Relaxed point defects in Al8Sb2Te9 (P21)

Each is one defect in a periodic cell, named by the atoms that it adds and removes. Nearby atoms may have rearranged, and its site needn't be the most stable one. Unless it was free, the lattice is the bulk crystal's, which may come from another functional.

One Te vacancy (Al32Sb8Te35, charge +2), relaxed in r2SCAN+rVV10:
75
Lattice="0.6552 6.9749 -11.2077 0.6552 -6.9749 -11.2077 -15.1579 0 -0.0063" pbc="T T T"
Te -1.274 -0.766 -20.656
Al -10.068 -0.037 -20.277
Te -12.544 -0.777 -19.72
Al -6.053 0.095 -19.264
Te -8.408 -0.817 -18.412
Al -1.97 -0.109 -18.309
Te -2.117 2.57 -18.057
Te -4.34 -0.992 -17.495
Al -12.935 -0.168 -17.174
Sb -13.003 2.513 -17.098
Sb -0.23 -0.889 -16.47
Al -0.218 -3.556 -16.431
Al -0.236 3.49 -16.445
Te -8.871 2.507 -16.174
Te -11.045 -0.842 -15.482
Al -11.209 -3.505 -15.339
Al -11.215 3.466 -15.321
Te -4.776 -4.318 -15.232
Te -4.785 2.674 -15.222
Al -4.894 -0.002 -15.072
Sb -7.359 -0.762 -14.626
Al -7.138 -3.375 -14.437
Al -7.139 3.594 -14.401
Al -0.648 0.005 -14.013
Te -0.651 2.696 -13.95
Te -0.647 -4.285 -13.898
Al -3.094 -3.43 -13.42
Al -3.105 3.513 -13.375
Te -3.095 -0.785 -13.273
Al -12.004 0.125 -13.165
Te -11.908 -4.281 -13.014
Te -11.909 2.696 -13.002
Te -14.176 -0.968 -12.309
Te -14.181 6.06 -12.274
Al -7.774 0.014 -12.156
Te -7.987 -4.326 -12.104
Te -7.947 2.678 -12.049
Te -10.172 -0.967 -11.468
Te -10.175 5.999 -11.462
Te -3.739 -4.496 -11.04
Te -3.668 2.529 -10.994
Al -6.193 -3.498 -10.374
Te -5.948 -0.83 -10.427
Te -5.926 6.156 -10.417
Al -6.085 3.482 -10.337
Te 0.311 2.456 -10.078
Te -1.901 -0.775 -9.407
Al -1.847 3.629 -9.282
Te -10.638 -4.308 -9.248
Te -10.752 2.723 -9.186
Al -2.718 -3.108 -9.087
Al -10.685 0.077 -9.116
Te -13.137 -0.834 -8.471
Al -13.202 3.489 -8.424
Al -6.706 0.124 -8.065
Sb -6.44 -4.256 -7.871
Al -12.589 -3.3 -7.919
Sb -6.479 2.73 -7.851
Al -8.882 -3.461 -7.357
Al -8.948 3.475 -7.375
Te -9.067 -0.789 -7.222
Al -2.616 0.064 -7.048
Te -2.777 2.708 -6.925
Te -4.96 -0.958 -6.313
Al -13.605 -0.027 -5.931
Sb -13.6 2.632 -5.949
Sb -0.88 -0.84 -5.269
Te -9.526 2.494 -4.96
Te -11.72 -0.843 -4.282
Al -5.547 -0.023 -3.868
Sb -8.018 -0.773 -3.427
Al -1.309 0.007 -2.788
Te -3.752 -0.8 -2.077
Al -12.661 0.129 -1.952
Al -8.423 -0.023 -0.942

One Te vacancy (Al32Sb8Te35, charge -2), loosely relaxed in r2SCAN+rVV10:
75
Lattice="0.6552 6.9749 -11.2077 0.6552 -6.9749 -11.2077 -15.1579 0 -0.0063" pbc="T T T"
Te -1.288 -0.75 -20.624
Al -9.907 0.413 -20.027
Te -12.379 -0.77 -19.609
Al -6.129 0.109 -19.262
Te -8.335 -0.976 -18.328
Al -1.927 0.026 -18.287
Te -4.304 -0.908 -17.538
Al -12.924 -0.014 -17.164
Sb -12.939 2.655 -17.19
Al -0.209 -3.53 -16.455
Sb -0.2 -0.861 -16.485
Al -0.219 3.438 -16.512
Te -9.031 2.494 -16.311
Te -11.076 -0.803 -15.428
Al -11.205 -3.464 -15.31
Te -4.805 2.659 -15.282
Al -11.281 3.428 -15.291
Te -4.767 -4.325 -15.217
Al -4.92 -0.02 -15.098
Sb -7.378 -0.781 -14.588
Al -7.243 3.543 -14.586
Al -7.15 -3.4 -14.438
Al -0.652 0.011 -14.032
Te -0.69 2.699 -13.99
Te -0.667 -4.285 -13.938
Al -3.14 3.51 -13.411
Al -3.114 -3.473 -13.343
Te -3.105 -0.802 -13.311
Al -11.997 0.137 -13.092
Te -11.826 -4.242 -12.965
Te -11.914 2.705 -12.933
Te -14.21 -0.927 -12.293
Te -14.185 6.087 -12.255
Te -7.861 -4.326 -12.067
Al -7.795 -0.051 -12.092
Te -7.918 2.643 -12.142
Te -10.21 -0.964 -11.356
Te -10.183 6.142 -11.271
Te -3.649 2.541 -11.01
Te -3.572 -4.407 -10.917
Te -5.909 -0.846 -10.399
Al -6.1 3.461 -10.375
Te -5.934 6.134 -10.406
Al -6.083 -3.53 -10.258
Te 0.374 2.599 -10.076
Te -14.451 -4.31 -9.965
Te -1.936 -0.77 -9.403
Al -1.582 -3.334 -9.253
Al -1.819 3.656 -9.269
Te -10.712 2.74 -9.162
Al -10.711 0.104 -8.954
Te -13.173 -0.693 -8.419
Al -13.135 3.555 -8.359
Al -12.573 -3.331 -8.31
Sb -7.155 -4.256 -7.951
Al -9.978 -4.055 -7.985
Al -6.809 0.036 -8.048
Sb -6.458 2.644 -7.902
Al -8.898 3.4 -7.357
Te -9.091 -0.96 -7.265
Al -2.605 0 -7.067
Te -2.759 -4.282 -7.015
Te -2.749 2.677 -6.939
Te -4.974 -0.985 -6.305
Al -13.566 -0.035 -5.906
Sb -13.586 2.633 -5.905
Sb -0.86 -0.866 -5.268
Te -9.542 2.452 -4.937
Te -11.738 -0.859 -4.185
Al -5.569 -0.044 -3.883
Sb -8.035 -0.796 -3.403
Al -1.291 -0.007 -2.804
Te -3.754 -0.803 -2.087
Al -12.617 0.156 -1.859
Al -8.459 -0.042 -0.908

One Te vacancy (Al32Sb8Te35, charge +1, atomic moments summing to 0.4 μB), loosely relaxed in r2SCAN+rVV10:
75
Lattice="0.6552 6.9749 -11.2077 0.6552 -6.9749 -11.2077 -15.1579 0 -0.0063" pbc="T T T"
Te -1.285 -0.74 -20.636
Al -10.069 -0.023 -20.303
Te -12.53 -0.782 -19.703
Al -6.068 0.13 -19.263
Te -8.42 -0.822 -18.429
Al -1.979 -0.106 -18.281
Te -2.105 2.58 -18.063
Te -4.35 -0.984 -17.496
Al -12.936 -0.133 -17.167
Sb -12.989 2.521 -17.159
Sb -0.224 -0.899 -16.466
Al -0.185 3.484 -16.452
Al -0.211 -3.563 -16.429
Te -8.887 2.491 -16.164
Te -11.06 -0.845 -15.47
Al -11.219 -3.506 -15.357
Al -11.264 3.407 -15.321
Te -4.773 -4.317 -15.243
Te -4.77 2.675 -15.232
Al -4.908 0.003 -15.073
Sb -7.369 -0.761 -14.618
Al -7.138 -3.375 -14.446
Al -7.147 3.586 -14.428
Al -0.645 0.002 -14.014
Te -0.644 2.693 -13.957
Te -0.661 -4.289 -13.897
Al -3.105 -3.426 -13.423
Al -3.095 3.509 -13.379
Te -3.099 -0.781 -13.281
Al -12.013 0.117 -13.141
Te -11.932 -4.297 -13.045
Te -11.918 2.68 -12.966
Te -14.195 -0.971 -12.294
Te -14.202 6.089 -12.24
Te -7.981 -4.323 -12.114
Al -7.796 0.008 -12.14
Te -7.931 2.681 -12.059
Te -10.194 5.966 -11.485
Te -10.188 -0.965 -11.435
Te -3.763 -4.501 -11.05
Te -3.654 2.539 -10.988
Te -5.942 -0.825 -10.434
Te -5.944 6.167 -10.417
Al -6.219 -3.493 -10.342
Al -6.081 3.491 -10.339
Te 0.317 2.503 -10.115
Te -10.681 -4.361 -9.367
Te -1.898 -0.781 -9.417
Al -1.829 3.652 -9.287
Te -10.756 2.73 -9.185
Al -2.625 -3.158 -9.119
Al -10.746 0.083 -9.077
Te -13.162 -0.88 -8.501
Al -13.203 3.501 -8.429
Al -6.722 0.126 -8.073
Sb -6.475 2.736 -7.855
Sb -6.517 -4.229 -7.841
Al -12.057 -3.092 -7.52
Al -9.034 -3.486 -7.399
Al -8.95 3.477 -7.382
Te -9.068 -0.801 -7.241
Al -2.614 0.039 -7.044
Te -2.756 2.694 -6.937
Te -4.965 -0.96 -6.315
Al -13.591 -0.038 -5.996
Sb -13.605 2.62 -5.963
Sb -0.862 -0.841 -5.268
Te -9.526 2.491 -4.964
Te -11.756 -0.888 -4.297
Al -5.554 -0.023 -3.872
Sb -8.023 -0.776 -3.426
Al -1.307 -0.001 -2.791
Te -3.751 -0.805 -2.085
Al -12.673 0.107 -1.975
Al -8.451 -0.028 -0.943

One Te vacancy (Al32Sb8Te35, charge -1, atomic moments summing to 0.4 μB), relaxed in r2SCAN+rVV10:
75
Lattice="0.6552 6.9749 -11.2077 0.6552 -6.9749 -11.2077 -15.1579 0 -0.0063" pbc="T T T"
Te -1.275 -0.759 -20.63
Al -9.946 0.416 -20.06
Te -12.399 -0.719 -19.621
Al -6.094 0.086 -19.262
Te -8.36 -0.906 -18.352
Al -1.925 0.013 -18.296
Te -4.299 -0.934 -17.531
Al -12.936 -0.028 -17.142
Sb -12.947 2.638 -17.143
Al -0.223 -3.543 -16.458
Sb -0.212 -0.874 -16.481
Al -0.24 3.447 -16.507
Te -9.021 2.503 -16.27
Te -11.07 -0.808 -15.437
Al -11.221 -3.467 -15.314
Te -4.793 2.658 -15.282
Al -11.28 3.461 -15.273
Te -4.764 -4.323 -15.219
Al -4.908 -0.021 -15.094
Sb -7.369 -0.777 -14.595
Al -7.208 3.558 -14.556
Al -7.139 -3.394 -14.432
Al -0.654 0.008 -14.027
Te -0.688 2.699 -13.989
Te -0.66 -4.287 -13.936
Al -3.136 3.509 -13.403
Al -3.108 -3.473 -13.347
Te -3.106 -0.802 -13.299
Al -11.999 0.154 -13.11
Te -11.835 -4.225 -12.963
Te -11.911 2.723 -12.924
Te -14.199 -0.915 -12.291
Te -14.184 6.072 -12.269
Te -7.861 -4.318 -12.057
Al -7.783 -0.04 -12.103
Te -7.918 2.649 -12.132
Te -10.205 -0.957 -11.387
Te -10.191 6.204 -11.261
Te -3.651 2.532 -11.003
Te -3.563 -4.421 -10.923
Te -5.903 -0.843 -10.4
Al -6.097 3.446 -10.359
Te -5.921 6.122 -10.404
Al -6.059 -3.525 -10.274
Te 0.375 2.591 -10.072
Te -14.465 -4.351 -9.994
Te -1.923 -0.775 -9.416
Al -1.591 -3.34 -9.256
Al -1.823 3.647 -9.266
Te -10.727 2.743 -9.169
Al -10.735 0.1 -9.008
Te -13.149 -0.781 -8.421
Al -13.142 3.573 -8.37
Al -12.647 -3.444 -8.285
Al -6.816 -0.001 -8.051
Sb -7.054 -4.28 -7.933
Sb -6.501 2.621 -7.885
Al -9.82 -3.905 -7.838
Al -8.935 3.433 -7.357
Te -9.143 -1.033 -7.306
Al -2.613 -0.005 -7.085
Te -2.759 -4.295 -7.021
Te -2.767 2.668 -6.944
Te -4.984 -0.998 -6.31
Al -13.573 -0.039 -5.921
Sb -13.594 2.633 -5.922
Sb -0.871 -0.86 -5.276
Te -9.545 2.476 -4.939
Te -11.733 -0.835 -4.194
Al -5.567 -0.041 -3.886
Sb -8.04 -0.784 -3.408
Al -1.299 -0.006 -2.807
Te -3.759 -0.804 -2.089
Al -12.646 0.181 -1.88
Al -8.434 -0.027 -0.908

One Sb vacancy (Al32Sb7Te36, charge -3), loosely relaxed in r2SCAN+rVV10:
75
Lattice="0.6552 6.9749 -11.2077 0.6552 -6.9749 -11.2077 -15.1579 0 -0.0063" pbc="T T T"
Te -1.435 -0.771 -20.585
Al -10.112 0.067 -20.262
Te -12.449 -0.805 -19.532
Al -6.004 0.111 -19.241
Te -8.374 -0.815 -18.459
Al -1.915 0.061 -18.202
Te -2.136 2.689 -17.93
Te -4.299 -0.969 -17.465
Al -12.92 0.715 -17.147
Al 0.374 3.106 -16.727
Al -0.183 -3.433 -16.463
Sb -0.064 -0.774 -16.515
Te -8.893 2.498 -16.237
Al -11.602 3.161 -16.181
Te -11.132 -0.867 -15.543
Al -11.244 -3.474 -15.359
Te -4.783 -4.309 -15.16
Te -4.879 2.678 -15.186
Al -4.932 -0.006 -15.059
Sb -7.399 -0.767 -14.601
Al -7.262 3.596 -14.45
Al -7.17 -3.381 -14.403
Al -0.633 0.05 -14.064
Te -0.697 2.704 -14.061
Te -0.636 -4.289 -13.966
Te -12.138 2.651 -13.671
Al -3.047 -3.435 -13.362
Al -3.086 3.495 -13.434
Te -3.087 -0.781 -13.312
Al -12.097 0.085 -13.308
Te -11.763 -4.31 -13.008
Te -14.234 -0.931 -12.276
Te -14.227 6.205 -12.222
Al -7.847 -0.009 -12.122
Te -7.98 2.677 -12.055
Te -7.899 -4.289 -12.005
Te -10.276 -0.868 -11.464
Te -10.222 6.007 -11.432
Te -3.534 -4.419 -10.963
Te -3.663 2.557 -11.014
Te -5.954 -0.809 -10.435
Al -6.084 3.488 -10.36
Te -5.941 6.167 -10.431
Al -5.978 -3.505 -10.344
Te 0.352 2.59 -10.1
Te -2.099 -0.8 -9.381
Te 0.439 -4.506 -9.276
Al -1.837 3.648 -9.258
Te -10.782 2.674 -9.156
Te -10.874 -4.275 -9.017
Al -1.857 -3.342 -9.004
Al -10.816 0.004 -9.017
Te -13.163 -0.936 -8.385
Al -13.19 3.534 -8.352
Al -6.698 0.105 -8.045
Sb -6.403 -4.247 -7.867
Sb -6.485 2.726 -7.876
Al -8.902 -3.572 -7.431
Al -8.951 3.486 -7.397
Al -13.165 -3.612 -7.334
Te -9.04 -0.862 -7.26
Al -2.517 0.012 -6.993
Te -2.735 2.68 -6.921
Te -4.954 -0.923 -6.271
Al -13.613 -0.05 -5.94
Sb -13.621 2.595 -5.927
Sb -0.824 -1.044 -5.283
Te -9.527 2.506 -4.976
Te -11.804 -0.974 -4.294
Al -5.574 -0.027 -3.838
Sb -8.058 -0.748 -3.389
Al -1.278 -0.028 -2.899
Te -3.737 -0.809 -2.099
Al -12.67 0.094 -2.032
Al -8.492 -0.005 -0.904

One Sb vacancy (Al32Sb7Te36, charge +1), relaxed in r2SCAN+rVV10:
75
Lattice="0.6552 6.9749 -11.2077 0.6552 -6.9749 -11.2077 -15.1579 0 -0.0063" pbc="T T T"
Te -5.417 -0.568 -21.379
Te -1.346 -0.739 -20.615
Al -10.188 -0.092 -20.289
Te -12.621 -0.89 -19.704
Al -6.438 0.562 -19.087
Te -8.575 -0.892 -18.379
Al -2.034 0.038 -18.296
Te -4.532 -0.686 -17.571
Al -13.003 -0.116 -17.187
Sb -12.991 2.553 -17.141
Al -0.233 -3.549 -16.479
Sb -0.3 -0.881 -16.494
Al -0.265 3.42 -16.465
Te -8.816 2.442 -16.084
Te -11.123 -0.858 -15.473
Al -11.221 3.444 -15.376
Al -11.246 -3.516 -15.341
Te -4.793 -4.277 -15.208
Te -4.786 2.716 -15.19
Al -4.909 0.043 -15.045
Sb -7.35 -0.749 -14.52
Al -7.171 -3.362 -14.399
Al -7.138 3.634 -14.355
Te -0.604 -4.286 -13.956
Al -0.621 0.012 -14.022
Te -0.666 2.7 -13.941
Al -3.035 -3.441 -13.431
Al -3.095 3.569 -13.354
Te -3.08 -0.781 -13.303
Al -12.013 0.132 -13.148
Te -11.76 -4.318 -12.976
Te -11.843 2.696 -13.02
Te -14.179 -0.954 -12.296
Te -14.163 6.024 -12.324
Al -7.804 0.102 -12.072
Te -7.987 -4.237 -11.983
Te -7.929 2.774 -11.977
Te -10.182 5.966 -11.461
Te -10.162 -0.968 -11.438
Al -5.807 -3.112 -11.131
Te -3.591 -4.439 -11.004
Te -3.724 2.672 -10.959
Te -5.832 -0.618 -10.422
Al -6.112 3.662 -10.223
Te 0.364 -4.438 -10.122
Te 0.3 2.524 -10.118
Te -1.956 -0.735 -9.435
Al -1.84 3.668 -9.254
Al -1.756 -3.286 -9.233
Te -10.709 -4.426 -9.099
Te -10.738 2.533 -9.099
Al -10.65 -0.146 -8.984
Te -13.13 -0.868 -8.458
Al -13.161 -3.545 -8.371
Al -13.195 3.401 -8.399
Al -6.697 0.076 -7.969
Sb -6.487 2.709 -7.79
Al -8.647 -4.102 -7.41
Te -8.877 -1.267 -7.321
Al -8.962 3.427 -7.344
Al -2.589 0.026 -7.081
Te -2.82 -4.27 -6.978
Te -2.799 2.692 -6.933
Te -4.937 -0.991 -6.271
Al -13.591 -0.109 -5.953
Sb -13.624 2.559 -5.93
Sb -0.876 -0.891 -5.28
Te -9.535 2.478 -4.918
Te -11.679 -0.868 -4.309
Al -5.54 0.001 -3.855
Sb -8.009 -0.727 -3.359
Al -1.291 -0.001 -2.821
Te -3.746 -0.749 -2.048
Al -12.632 0.091 -1.982
Al -8.438 0.015 -0.872

One Sb vacancy (Al32Sb7Te36, charge -1), loosely relaxed in r2SCAN+rVV10:
75
Lattice="0.6552 6.9749 -11.2077 0.6552 -6.9749 -11.2077 -15.1579 0 -0.0063" pbc="T T T"
Te -1.365 -0.747 -20.607
Al -10.148 -0.063 -20.303
Te -12.609 -0.852 -19.717
Al -6.453 0.422 -19.052
Te -8.632 -0.959 -18.361
Al -2.037 0.025 -18.278
Te -4.486 -0.755 -17.522
Al -12.989 -0.1 -17.195
Sb -12.909 2.569 -17.167
Sb -0.284 -0.888 -16.49
Al -0.187 3.431 -16.451
Al -0.263 -3.56 -16.417
Te -8.614 2.547 -16.364
Te -11.117 -0.867 -15.489
Al -11.008 3.406 -15.498
Al -11.236 -3.535 -15.358
Te -4.775 -4.269 -15.181
Te -4.744 2.7 -15.179
Al -4.919 0.023 -15.02
Sb -7.393 -0.728 -14.589
Al -7.15 -3.348 -14.384
Al -7.137 3.609 -14.434
Al -0.657 -0.005 -14.022
Te -0.734 -4.274 -13.886
Te -0.644 2.687 -13.938
Te -3.1 -0.785 -13.255
Al -3.079 3.567 -13.34
Al -3.195 -3.464 -13.228
Al -11.987 0.138 -13.172
Te -11.747 2.698 -13.143
Te -11.946 -4.316 -13.044
Te -14.171 -0.902 -12.296
Te -14.165 5.997 -12.333
Al -7.783 0.065 -12.107
Te -7.926 -4.252 -12.032
Te -7.911 2.743 -12.039
Te -10.17 -0.967 -11.462
Te -10.18 5.978 -11.485
Te -3.723 2.644 -10.953
Te -3.842 -4.335 -10.805
Te -5.871 -0.682 -10.442
Al -6.136 3.636 -10.255
Te -6.093 6.332 -10.182
Te 0.367 -4.419 -10.105
Te 0.292 2.54 -10.116
Al -6.373 -3.28 -10.009
Te -1.902 -0.752 -9.396
Al -1.83 -3.332 -9.256
Te -10.589 -4.421 -9.159
Al -1.858 3.662 -9.242
Te -10.773 2.587 -9.137
Al -10.638 -0.081 -9.016
Te -13.106 -0.866 -8.467
Al -13.063 -3.549 -8.412
Al -13.215 3.438 -8.398
Al -6.736 0.182 -8.074
Al -8.076 -4.022 -7.981
Sb -6.508 2.782 -7.793
Te -8.898 -1.132 -7.362
Al -9.005 3.399 -7.342
Al -2.609 -0.005 -7.07
Te -2.764 -4.281 -6.922
Te -2.792 2.671 -6.919
Te -4.992 -0.957 -6.32
Al -13.584 -0.105 -5.966
Sb -13.649 2.569 -5.935
Sb -0.872 -0.875 -5.259
Te -9.53 2.446 -4.903
Te -11.671 -0.865 -4.324
Al -5.556 0.011 -3.88
Sb -8 -0.742 -3.345
Al -1.302 0.019 -2.794
Te -3.759 -0.747 -2.058
Al -12.639 0.087 -1.997
Al -8.434 0.06 -0.875

One Sb vacancy (Al32Sb7Te36, charge -2, atomic moments summing to 0.4 μB), loosely relaxed in r2SCAN+rVV10:
75
Lattice="0.6552 6.9749 -11.2077 0.6552 -6.9749 -11.2077 -15.1579 0 -0.0063" pbc="T T T"
Te -1.408 -0.799 -20.58
Al -10.13 0.071 -20.242
Te -12.503 -0.763 -19.55
Al -6.024 0.106 -19.257
Te -8.388 -0.807 -18.455
Al -1.992 0.001 -18.216
Te -2.145 2.639 -17.916
Te -4.356 -1.005 -17.467
Al -13.153 0.661 -17.157
Al 0.305 2.934 -16.67
Al -0.221 -3.503 -16.47
Sb -0.195 -0.852 -16.492
Te -8.904 2.538 -16.241
Al -11.502 3.431 -16.093
Te -11.215 -0.743 -15.6
Al -11.272 -3.387 -15.381
Te -4.792 -4.325 -15.161
Te -4.894 2.654 -15.204
Al -4.954 -0.028 -15.059
Sb -7.427 -0.765 -14.601
Al -7.177 -3.377 -14.4
Al -7.255 3.604 -14.431
Te -0.647 -4.363 -13.984
Al -0.674 -0.006 -14.03
Te -0.715 2.649 -14.033
Te -12.131 2.743 -13.646
Al -3.052 -3.483 -13.36
Al -3.114 3.469 -13.442
Te -3.123 -0.827 -13.294
Al -12.1 0.169 -13.307
Te -11.765 -4.256 -13.026
Te -14.203 -0.933 -12.285
Te -14.195 6.183 -12.233
Al -7.83 0.003 -12.12
Te -7.89 -4.282 -11.998
Te -7.985 2.685 -12.044
Te -10.272 -0.835 -11.485
Te -10.223 6.041 -11.425
Te -3.667 2.539 -11.019
Te -3.517 -4.451 -10.946
Te -5.94 -0.813 -10.435
Al -6.081 3.485 -10.357
Te -5.932 6.162 -10.434
Al -5.961 -3.507 -10.342
Te 0.362 2.585 -10.111
Te -2.073 -0.818 -9.406
Al -1.837 3.613 -9.26
Te 0.46 -4.484 -9.177
Te -10.783 2.706 -9.163
Te -10.835 -4.254 -9.022
Al -1.861 -3.349 -8.993
Al -10.774 0.041 -9.038
Te -13.118 -0.925 -8.393
Al -13.201 3.559 -8.362
Al -6.661 0.11 -8.047
Sb -6.377 -4.258 -7.864
Sb -6.482 2.732 -7.87
Al -12.989 -3.544 -7.385
Al -8.86 -3.535 -7.424
Al -8.951 3.493 -7.398
Te -9.014 -0.833 -7.267
Al -2.482 -0.07 -7.001
Te -2.741 2.601 -6.934
Te -4.933 -0.951 -6.268
Al -13.586 -0.017 -5.964
Sb -13.632 2.623 -5.938
Sb -0.737 -1.152 -5.316
Te -9.563 2.553 -4.971
Te -11.732 -0.854 -4.308
Al -5.555 -0.04 -3.841
Sb -8.041 -0.743 -3.387
Al -1.249 -0.112 -2.926
Te -3.711 -0.84 -2.112
Al -12.658 0.145 -2.007
Al -8.476 0.005 -0.902

One Al vacancy (Al31Sb8Te36, charge -3), relaxed in r2SCAN+rVV10:
75
Lattice="0.6552 6.9749 -11.2077 0.6552 -6.9749 -11.2077 -15.1579 0 -0.0063" pbc="T T T"
Te -1.366 -0.761 -20.612
Te -12.31 -0.827 -19.633
Al -6.174 0.05 -19.228
Te -8.489 -0.8 -18.567
Al -1.943 -0.003 -18.252
Te -4.307 -0.948 -17.493
Al -12.927 -0.129 -17.267
Sb -12.952 2.563 -17.183
Al -0.209 -3.545 -16.451
Sb -0.199 -0.879 -16.468
Al -0.194 3.409 -16.475
Te -8.871 2.526 -16.171
Te -11.082 -0.829 -15.471
Al -11.242 3.456 -15.367
Al -11.227 -3.493 -15.346
Te -4.784 -4.297 -15.199
Te -4.795 2.672 -15.19
Al -4.901 -0.019 -15.078
Sb -7.37 -0.753 -14.601
Al -7.168 -3.373 -14.384
Al -7.182 3.612 -14.407
Al -0.644 -0.004 -14.023
Te -0.665 2.687 -13.951
Te -0.666 -4.294 -13.942
Al -3.103 -3.46 -13.356
Al -3.103 3.519 -13.362
Te -3.095 -0.792 -13.272
Al -11.987 0.134 -13.158
Te -11.871 -4.291 -13.028
Te -11.862 2.701 -13.009
Te -14.18 -0.937 -12.302
Te -14.138 6.06 -12.298
Al -7.784 0.008 -12.115
Te -7.936 -4.314 -12.042
Te -7.943 2.684 -12.032
Te -10.183 -0.957 -11.419
Te -10.209 6.043 -11.394
Te -3.666 -4.417 -10.969
Te -3.68 2.557 -10.98
Te -5.945 -0.835 -10.392
Te -5.961 6.185 -10.426
Al -6.119 -3.52 -10.295
Al -6.102 3.532 -10.316
Te 0.342 -4.422 -10.072
Te 0.317 2.553 -10.08
Te -1.979 -0.775 -9.403
Al -1.838 3.654 -9.26
Al -1.818 -3.345 -9.246
Te -10.77 -4.385 -9.127
Te -10.764 2.68 -9.09
Al -10.734 0.049 -9.028
Te -13.183 -0.79 -8.482
Al -13.067 -3.483 -8.42
Al -13.22 3.6 -8.375
Al -6.729 0.126 -8.043
Sb -6.535 -4.287 -7.828
Sb -6.494 2.729 -7.849
Al -9.041 -3.508 -7.465
Al -8.928 3.618 -7.354
Te -9.051 -0.816 -7.194
Al -2.603 0.013 -7.065
Te -2.776 -4.307 -6.92
Te -2.768 2.674 -6.923
Te -4.967 -0.95 -6.29
Al -13.601 -0.064 -5.979
Sb -13.612 2.593 -5.947
Sb -0.87 -0.891 -5.279
Te -9.518 2.526 -4.951
Te -11.743 -0.854 -4.308
Al -5.538 -0.01 -3.856
Sb -7.989 -0.75 -3.383
Al -1.25 -0.016 -2.809
Te -3.716 -0.793 -2.08
Al -12.522 0.085 -1.9
Al -8.573 -0.062 -0.904

One Al vacancy (Al31Sb8Te36, charge -2, atomic moments summing to 0.6 μB), relaxed in r2SCAN+rVV10:
75
Lattice="0.6552 6.9749 -11.2077 0.6552 -6.9749 -11.2077 -15.1579 0 -0.0063" pbc="T T T"
Te -1.255 -0.767 -20.593
Te -12.15 -0.828 -19.593
Al -6.21 0.08 -19.265
Te -8.526 -0.805 -18.444
Al -1.973 -0.001 -18.272
Te -2.125 2.668 -18.125
Te -4.352 -0.95 -17.533
Al -12.96 -0.106 -17.254
Sb -12.948 2.577 -17.175
Sb -0.23 -0.883 -16.478
Al -0.198 3.413 -16.469
Al -0.214 -3.552 -16.447
Te -8.869 2.531 -16.176
Te -11.1 -0.824 -15.464
Al -11.233 3.46 -15.357
Al -11.233 -3.49 -15.332
Te -4.774 -4.298 -15.211
Te -4.789 2.678 -15.2
Al -4.905 -0.008 -15.111
Sb -7.375 -0.766 -14.628
Al -7.159 -3.391 -14.401
Al -7.172 3.616 -14.419
Al -0.654 -0.003 -14.024
Te -0.659 -4.292 -13.932
Te -0.658 2.686 -13.945
Al -3.102 -3.463 -13.357
Al -3.098 3.519 -13.363
Te -3.115 -0.794 -13.296
Al -12.012 0.132 -13.144
Te -11.877 -4.292 -13.013
Te -11.879 2.701 -13.005
Te -14.201 -0.945 -12.291
Te -14.141 6.049 -12.283
Te -7.938 -4.308 -12.052
Al -7.817 0.018 -12.136
Te -7.944 2.689 -12.047
Te -10.198 -0.969 -11.427
Te -10.175 6.029 -11.397
Te -3.665 -4.424 -10.97
Te -3.677 2.561 -10.976
Te -5.96 -0.824 -10.424
Te -5.957 6.187 -10.425
Al -6.113 -3.511 -10.31
Al -6.101 3.527 -10.324
Te 0.332 2.56 -10.073
Te 0.355 -4.455 -10.038
Te -1.976 -0.782 -9.41
Al -1.818 -3.352 -9.242
Al -1.839 3.641 -9.248
Te -10.751 -4.383 -9.128
Te -10.759 2.68 -9.12
Al -10.744 0.043 -9.037
Te -13.19 -0.788 -8.473
Al -13.051 -3.476 -8.413
Al -13.203 3.583 -8.366
Al -6.731 0.131 -8.06
Sb -6.498 2.737 -7.852
Sb -6.534 -4.271 -7.836
Al -9.032 -3.482 -7.463
Al -8.949 3.578 -7.355
Te -9.057 -0.798 -7.199
Al -2.601 0.003 -7.07
Te -2.773 2.666 -6.917
Te -4.971 -0.954 -6.311
Al -13.604 -0.069 -5.962
Sb -13.611 2.592 -5.934
Sb -0.877 -0.889 -5.266
Te -9.532 2.517 -4.948
Te -11.738 -0.849 -4.286
Al -5.53 -0.012 -3.872
Sb -7.983 -0.746 -3.402
Al -1.258 -0.014 -2.793
Te -3.726 -0.792 -2.074
Al -12.532 0.085 -1.88
Al -8.548 -0.048 -0.925
